Relaxed structures from a DFT study of AlHCl adsorbed on Ni(111)

They can include metastable forms and reference structures, such as a clean host or a free molecule. Learned potentials proposed many of the starting structures, and made any amorphous part.

A slab (AlClHNi64, net moment 38.9 μB), relaxed in rev-vdW-DF2 with the first 32 atoms held:
67
Lattice="9.8909 0 0 -4.9455 8.5658 0 0 0 22.5" pbc="T T F"
Ni 0 0 6
Ni 2.473 0 6
Ni 4.946 0 6
Ni 7.418 0 6
Ni -1.236 2.141 6
Ni 1.236 2.141 6
Ni 3.709 2.141 6
Ni 6.182 2.141 6
Ni -2.473 4.283 6
Ni 0 4.283 6
Ni 2.473 4.283 6
Ni 4.946 4.283 6
Ni -3.709 6.424 6
Ni -1.236 6.424 6
Ni 1.236 6.424 6
Ni 3.709 6.424 6
Ni 0 1.428 8.019
Ni 2.473 1.428 8.019
Ni 4.946 1.428 8.019
Ni 7.418 1.428 8.019
Ni -1.236 3.569 8.019
Ni 1.236 3.569 8.019
Ni 3.709 3.569 8.019
Ni 6.182 3.569 8.019
Ni -2.473 5.71 8.019
Ni 0 5.71 8.019
Ni 2.473 5.71 8.019
Ni 4.946 5.71 8.019
Ni -3.709 7.852 8.019
Ni -1.236 7.852 8.019
Ni 1.236 7.852 8.019
Ni 3.709 7.852 8.019
Ni 1.244 0.715 10.034
Ni 8.656 0.715 10.034
Ni 0.005 2.858 10.038
Ni 2.48 2.85 10.034
Ni 4.95 2.851 10.03
Ni 7.421 2.851 10.034
Ni -1.228 4.988 10.019
Ni 1.238 4.988 10.018
Ni 3.712 4.995 10.032
Ni 6.19 4.995 10.032
Ni -2.471 7.14 10.018
Ni 0.005 7.147 10.042
Ni 2.48 7.14 10.019
Ni 4.95 7.137 10.035
Ni 3.725 0.702 10.057
Ni 6.175 0.702 10.058
Ni 0.004 0.002 12.032
Ni -1.228 2.147 12.032
Ni 1.237 2.146 12.032
Ni 3.707 2.151 12.023
Ni 6.193 2.15 12.022
Ni -2.468 4.281 12.036
Ni 2.479 4.28 12.035
Ni 4.951 4.284 12.028
Ni -3.708 6.421 12.03
Ni -1.262 6.403 12.002
Ni 1.275 6.402 12.003
Ni 3.718 6.421 12.03
Ni -2.489 8.558 12.023
Ni 2.499 8.557 12.024
Ni 0.004 4.299 12.059
Ni 0.005 8.558 12.174
Al 0.008 6.338 14.007
Cl -0.003 8.565 14.5
H 0.013 5.552 15.384

A slab (AlClHNi64, net moment 38.9 μB), relaxed in rev-vdW-DF2 with the first 32 atoms held:
67
Lattice="9.8909 0 0 -4.9455 8.5658 0 0 0 22.5" pbc="T T F"
Ni 0 0 6
Ni 2.473 0 6
Ni 4.946 0 6
Ni 7.418 0 6
Ni -1.236 2.141 6
Ni 1.236 2.141 6
Ni 3.709 2.141 6
Ni 6.182 2.141 6
Ni -2.473 4.283 6
Ni 0 4.283 6
Ni 2.473 4.283 6
Ni 4.946 4.283 6
Ni -3.709 6.424 6
Ni -1.236 6.424 6
Ni 1.236 6.424 6
Ni 3.709 6.424 6
Ni 0 1.428 8.019
Ni 2.473 1.428 8.019
Ni 4.946 1.428 8.019
Ni 7.418 1.428 8.019
Ni -1.236 3.569 8.019
Ni 1.236 3.569 8.019
Ni 3.709 3.569 8.019
Ni 6.182 3.569 8.019
Ni -2.473 5.71 8.019
Ni 0 5.71 8.019
Ni 2.473 5.71 8.019
Ni 4.946 5.71 8.019
Ni -3.709 7.852 8.019
Ni -1.236 7.852 8.019
Ni 1.236 7.852 8.019
Ni 3.709 7.852 8.019
Ni 1.231 0.7 10.032
Ni 3.709 0.713 10.028
Ni 6.188 0.711 10.031
Ni 8.664 0.714 10.044
Ni -0.003 2.847 10.029
Ni 2.486 2.86 10.008
Ni 4.954 2.853 10.028
Ni -1.238 4.994 10.023
Ni 1.244 4.99 10.025
Ni 3.71 4.994 10.037
Ni 6.186 4.992 10.035
Ni -2.47 7.134 10.034
Ni 0.003 7.132 10.032
Ni 2.476 7.136 10.034
Ni 7.436 2.848 10.053
Ni 4.948 7.15 10.059
Ni 1.299 2.134 11.978
Ni 3.718 2.138 12.029
Ni 6.165 2.145 12.023
Ni -2.475 4.292 12.038
Ni -0.004 4.306 12.02
Ni 4.944 4.277 12.033
Ni -3.702 6.412 12.032
Ni -1.234 6.418 12.033
Ni 1.234 6.414 12.03
Ni 3.703 6.397 12.027
Ni 2.445 8.548 12.021
Ni -2.455 8.554 12.025
Ni -0.005 8.559 12.026
Ni 8.64 2.146 12.108
Ni 2.463 4.27 12.055
Ni -4.932 8.55 12.111
Al 0.37 3.018 13.946
Cl 9.047 0.903 14.134
H 0.568 3.38 15.475

A slab (AlClHNi64, net moment 38.3 μB), relaxed in rev-vdW-DF2 with the first 32 atoms held:
67
Lattice="9.8909 0 0 -4.9455 8.5658 0 0 0 22.5" pbc="T T F"
Ni 0 0 6
Ni 2.473 0 6
Ni 4.946 0 6
Ni 7.418 0 6
Ni -1.236 2.141 6
Ni 1.236 2.141 6
Ni 3.709 2.141 6
Ni 6.182 2.141 6
Ni -2.473 4.283 6
Ni 0 4.283 6
Ni 2.473 4.283 6
Ni 4.946 4.283 6
Ni -3.709 6.424 6
Ni -1.236 6.424 6
Ni 1.236 6.424 6
Ni 3.709 6.424 6
Ni 0 1.428 8.019
Ni 2.473 1.428 8.019
Ni 4.946 1.428 8.019
Ni 7.418 1.428 8.019
Ni -1.236 3.569 8.019
Ni 1.236 3.569 8.019
Ni 3.709 3.569 8.019
Ni 6.182 3.569 8.019
Ni -2.473 5.71 8.019
Ni 0 5.71 8.019
Ni 2.473 5.71 8.019
Ni 4.946 5.71 8.019
Ni -3.709 7.852 8.019
Ni -1.236 7.852 8.019
Ni 1.236 7.852 8.019
Ni 3.709 7.852 8.019
Ni 1.243 0.708 10.037
Ni 3.707 0.704 10.043
Ni 6.185 0.711 10.034
Ni 8.664 0.709 10.036
Ni 7.423 2.845 10.017
Ni 0.003 2.855 10.037
Ni 2.478 2.851 10.033
Ni 4.952 2.857 10.037
Ni -1.231 4.992 10.018
Ni 1.237 4.992 10.04
Ni 3.719 4.993 10.038
Ni 6.185 5.006 10.035
Ni -2.468 7.135 10.031
Ni 0.01 7.137 10.021
Ni 2.481 7.133 10.034
Ni 4.955 7.134 10.036
Ni 3.716 2.14 12.031
Ni 6.186 2.131 12.031
Ni 8.657 2.132 12.027
Ni 1.241 2.155 12.029
Ni 7.42 4.24 12.007
Ni 2.478 4.278 12.033
Ni 4.954 4.278 12.048
Ni -1.191 6.425 12.023
Ni 1.248 6.423 12.033
Ni 3.706 6.414 12.031
Ni 0.008 8.56 12.029
Ni 2.475 8.561 12.03
Ni 2.488 0.006 12.073
Ni 9.88 0.004 12.051
Ni -0.004 4.282 12.058
Ni -3.701 6.418 12.114
H -3.746 7.845 12.987
Al -2.33 5.56 13.89
Cl -2.311 5.592 15.984

A slab (AlClHNi64, net moment 38.3 μB), relaxed in rev-vdW-DF2 with the first 32 atoms held:
67
Lattice="9.8909 0 0 -4.9455 8.5658 0 0 0 22.5" pbc="T T F"
Ni 0 0 6
Ni 2.473 0 6
Ni 4.946 0 6
Ni 7.418 0 6
Ni -1.236 2.141 6
Ni 1.236 2.141 6
Ni 3.709 2.141 6
Ni 6.182 2.141 6
Ni -2.473 4.283 6
Ni 0 4.283 6
Ni 2.473 4.283 6
Ni 4.946 4.283 6
Ni -3.709 6.424 6
Ni -1.236 6.424 6
Ni 1.236 6.424 6
Ni 3.709 6.424 6
Ni 0 1.428 8.019
Ni 2.473 1.428 8.019
Ni 4.946 1.428 8.019
Ni 7.418 1.428 8.019
Ni -1.236 3.569 8.019
Ni 1.236 3.569 8.019
Ni 3.709 3.569 8.019
Ni 6.182 3.569 8.019
Ni -2.473 5.71 8.019
Ni 0 5.71 8.019
Ni 2.473 5.71 8.019
Ni 4.946 5.71 8.019
Ni -3.709 7.852 8.019
Ni -1.236 7.852 8.019
Ni 1.236 7.852 8.019
Ni 3.709 7.852 8.019
Ni 1.246 0.713 10.021
Ni 3.717 0.709 10.034
Ni 6.191 0.71 10.035
Ni 8.659 0.71 10.031
Ni -0.002 2.845 10.043
Ni 4.955 2.85 10.036
Ni 7.425 2.849 10.037
Ni 2.476 2.853 10.034
Ni -1.231 4.992 10.033
Ni 1.243 4.998 10.037
Ni 3.714 4.987 10.018
Ni 6.185 4.996 10.037
Ni -2.472 7.133 10.04
Ni 0.01 7.134 10.038
Ni 2.476 7.147 10.035
Ni 4.951 7.134 10.018
Ni 0.045 0 12.023
Ni 1.244 2.135 12.029
Ni 3.712 2.136 12.03
Ni -2.468 4.296 12.029
Ni 0.007 4.281 12.031
Ni 2.477 4.272 12.031
Ni 4.948 4.273 12.027
Ni -1.231 6.419 12.033
Ni 1.245 6.42 12.049
Ni 3.711 6.381 12.008
Ni -2.461 8.564 12.033
Ni -0.003 8.555 12.03
Ni -1.221 2.148 12.073
Ni 6.171 2.146 12.051
Ni 6.179 6.423 12.058
Ni 2.48 8.559 12.113
H 7.381 1.42 12.987
Al 3.846 7.705 13.89
Cl 3.867 7.747 15.983
